Relaxed crystal structures

KHgScTe3 (R3m), relaxed in r2SCAN+rVV10:
{"group": "R3m", "cell": {"a": 4.395, "c": 35.566}, "sites": [["K", "3a", 0, 0, 0.5997], ["Sc", "3a", 0, 0, 0.3777], ["Hg", "3a", 0, 0, 0.8319], ["Te", "3a", 0, 0, 0], ["Te", "3a", 0, 0, 0.7537], ["Te", "3a", 0, 0, 0.1993]]}

Li2HgSc2Te5 (P3m1), relaxed in r2SCAN+rVV10:
{"group": "P3m1", "cell": {"a": 4.224, "c": 17.75}, "sites": [["Te", "1a", 0, 0, 0], ["Sc", "1b", "1/3", "2/3", 0.0934], ["Te", "1c", "2/3", "1/3", 0.1834], ["Hg", "1c", "2/3", "1/3", 0.3388], ["Te", "1a", 0, 0, 0.4182], ["Li", "1b", "1/3", "2/3", 0.5174], ["Te", "1c", "2/3", "1/3", 0.6148], ["Sc", "1a", 0, 0, 0.7082], ["Te", "1b", "1/3", "2/3", 0.8015], ["Li", "1c", "2/3", "1/3", 0.9005]]}

Li2HgSc2Te5 (R3m), relaxed in r2SCAN+rVV10:
{"group": "R3m", "cell": {"a": 4.29, "c": 55.669}, "sites": [["Te", "3a", 0, 0, 0], ["Sc", "3a", 0, 0, 0.6974], ["Te", "3a", 0, 0, 0.3915], ["Hg", "3a", 0, 0, 0.4425], ["Te", "3a", 0, 0, 0.1303], ["Li", "3a", 0, 0, 0.1788], ["Te", "3a", 0, 0, 0.8693], ["Sc", "3a", 0, 0, 0.5668], ["Te", "3a", 0, 0, 0.2611], ["Li", "3a", 0, 0, 0.3095]]}

Li2HgSc2Te5 (R3m), relaxed in r2SCAN+rVV10:
{"group": "R3m", "cell": {"a": 4.211, "c": 53.357}, "sites": [["Te", "3a", 0, 0, 0], ["Sc", "3a", 0, 0, 0.698], ["Te", "3a", 0, 0, 0.3947], ["Hg", "3a", 0, 0, 0.4461], ["Te", "3a", 0, 0, 0.1394], ["Li", "3a", 0, 0, 0.5048], ["Te", "3a", 0, 0, 0.8715], ["Sc", "3a", 0, 0, 0.5694], ["Te", "3a", 0, 0, 0.2675], ["Li", "3a", 0, 0, 0.6334]]}
